Relaxed crystal structures

SrY4Se5 (R-3m), relaxed in r2SCAN+rVV10:
{"group": "R-3m", "cell": {"a": 4.125, "c": 50.343}, "sites": [["Sr", "3a", 0, 0, 0], ["Y", "6c", 0, 0, 0.1999], ["Y", "6c", 0, 0, 0.4045], ["Se", "3b", 0, 0, 0.5], ["Se", "6c", 0, 0, 0.1023], ["Se", "6c", 0, 0, 0.2957]]}

NaY4Se5 (R-3m), relaxed in r2SCAN+rVV10:
{"group": "R-3m", "cell": {"a": 4.069, "c": 50.541}, "sites": [["Na", "3a", 0, 0, 0], ["Y", "6c", 0, 0, 0.1997], ["Y", "6c", 0, 0, 0.4013], ["Se", "3b", 0, 0, 0.5], ["Se", "6c", 0, 0, 0.101], ["Se", "6c", 0, 0, 0.2971]]}

NaSc4Se5 (R-3m), relaxed in r2SCAN+rVV10:
{"group": "R-3m", "cell": {"a": 3.866, "c": 48.801}, "sites": [["Na", "3a", 0, 0, 0], ["Sc", "6c", 0, 0, 0.1989], ["Sc", "6c", 0, 0, 0.4033], ["Se", "3b", 0, 0, 0.5], ["Se", "6c", 0, 0, 0.1025], ["Se", "6c", 0, 0, 0.2942]]}

LiSc4Se5 (R-3m), relaxed in r2SCAN+rVV10:
{"group": "R-3m", "cell": {"a": 3.84, "c": 47.386}, "sites": [["Li", "3a", 0, 0, 0], ["Sc", "6c", 0, 0, 0.2001], ["Sc", "6c", 0, 0, 0.3998], ["Se", "3b", 0, 0, 0.5], ["Se", "6c", 0, 0, 0.1002], ["Se", "6c", 0, 0, 0.299]]}

LiSc4Se5 (I4/m), relaxed in r2SCAN+rVV10:
{"group": "I4/m", "cell": {"a": 8.581, "c": 5.425}, "sites": [["Li", "2a", 0, 0, 0], ["Sc", "8h", 0.2003, 0.3982, 0], ["Se", "2b", 0, 0, 0.5], ["Se", "8h", 0.2978, 0.0972, 0]]}

NaSc4Se5 (R-3m), relaxed in r2SCAN+rVV10:
{"group": "R-3m", "cell": {"a": 3.857, "c": 49.35}, "sites": [["Na", "3a", 0, 0, 0], ["Sc", "6c", 0, 0, 0.1974], ["Sc", "6c", 0, 0, 0.2647], ["Se", "3b", 0, 0, 0.5], ["Se", "6c", 0, 0, 0.1024], ["Se", "6c", 0, 0, 0.3719]]}

CsY4Se5 (P-6m2), relaxed in r2SCAN+rVV10:
{"group": "P-6m2", "cell": {"a": 4.072, "c": 18.583}, "sites": [["Cs", "1a", 0, 0, 0], ["Y", "2i", "2/3", "1/3", 0.226], ["Y", "2h", "1/3", "2/3", 0.4035], ["Se", "2h", "1/3", "2/3", 0.1405], ["Se", "2g", 0, 0, 0.316], ["Se", "1f", "2/3", "1/3", 0.5]]}

CsY4Se5 (R-3m), no spin, relaxed in r2SCAN+rVV10:
{"group": "R-3m", "cell": {"a": 4.112, "c": 54.668}, "sites": [["Cs", "3a", 0, 0, 0], ["Y", "6c", 0, 0, 0.1965], ["Y", "6c", 0, 0, 0.4097], ["Se", "3b", 0, 0, 0.5], ["Se", "6c", 0, 0, 0.1068], ["Se", "6c", 0, 0, 0.2856]]}

RbSc4Se5 (P-6m2), relaxed in r2SCAN+rVV10:
{"group": "P-6m2", "cell": {"a": 3.88, "c": 17.434}, "sites": [["Rb", "1a", 0, 0, 0], ["Sc", "2i", "2/3", "1/3", 0.2269], ["Sc", "2h", "1/3", "2/3", 0.4054], ["Se", "2h", "1/3", "2/3", 0.1414], ["Se", "2g", 0, 0, 0.3178], ["Se", "1f", "2/3", "1/3", 0.5]]}

RbSc4Se5 (R3m), relaxed in r2SCAN+rVV10:
{"group": "R3m", "cell": {"a": 3.898, "c": 52.004}, "sites": [["Rb", "3a", 0, 0, 0], ["Sc", "3a", 0, 0, 0.7421], ["Sc", "3a", 0, 0, 0.8052], ["Sc", "3a", 0, 0, 0.197], ["Sc", "3a", 0, 0, 0.591], ["Se", "3a", 0, 0, 0.3808], ["Se", "3a", 0, 0, 0.1073], ["Se", "3a", 0, 0, 0.5009], ["Se", "3a", 0, 0, 0.8938], ["Se", "3a", 0, 0, 0.2861]]}

NaSc4Se5 (R3m), relaxed in r2SCAN+rVV10:
{"group": "R3m", "cell": {"a": 3.859, "c": 49.44}, "sites": [["Na", "3a", 0, 0, 0], ["Sc", "3a", 0, 0, 0.7366], ["Sc", "3a", 0, 0, 0.8033], ["Sc", "3a", 0, 0, 0.1991], ["Sc", "3a", 0, 0, 0.5966], ["Se", "3a", 0, 0, 0.3733], ["Se", "3a", 0, 0, 0.1036], ["Se", "3a", 0, 0, 0.501], ["Se", "3a", 0, 0, 0.8977], ["Se", "3a", 0, 0, 0.2938]]}

NaSc4Se5 (R3m), relaxed in PBEsol:
{"group": "R3m", "cell": {"a": 3.826, "c": 49.299}, "sites": [["Na", "3a", 0, 0, 0], ["Sc", "3a", 0, 0, 0.7371], ["Sc", "3a", 0, 0, 0.8038], ["Sc", "3a", 0, 0, 0.1991], ["Sc", "3a", 0, 0, 0.596], ["Se", "3a", 0, 0, 0.3738], ["Se", "3a", 0, 0, 0.1041], ["Se", "3a", 0, 0, 0.5012], ["Se", "3a", 0, 0, 0.8974], ["Se", "3a", 0, 0, 0.2933]]}

NaSc4Se5 (P63/mmc), relaxed in r2SCAN+rVV10:
{"group": "P6_3/mmc", "cell": {"a": 3.848, "c": 32.873}, "sites": [["Na", "2a", 0, 0, 0], ["Sc", "4f", "2/3", "1/3", 0.1043], ["Sc", "4f", "1/3", "2/3", 0.1995], ["Se", "4f", "1/3", "2/3", 0.0582], ["Se", "4e", 0, 0, 0.1527], ["Se", "2d", "2/3", "1/3", 0.25]]}

NaSc4Se5 (I4/m), relaxed in r2SCAN+rVV10:
{"group": "I4/m", "cell": {"a": 8.684, "c": 5.478}, "sites": [["Na", "2a", 0, 0, 0], ["Sc", "8h", 0.2014, 0.3944, 0], ["Se", "2b", 0, 0, 0.5], ["Se", "8h", 0.3072, 0.0997, 0]]}

NaSc4Se5 (Immm), relaxed in r2SCAN+rVV10:
{"group": "Immm", "cell": {"a": 3.868, "b": 5.483, "c": 19.551}, "sites": [["Na", "2a", 0, 0, 0], ["Sc", "4i", 0, 0, 0.2052], ["Sc", "4i", 0, 0, 0.3996], ["Se", "2d", 0, 0.5, 0], ["Se", "4j", 0, 0.5, 0.1982], ["Se", "4j", 0, 0.5, 0.3929]]}
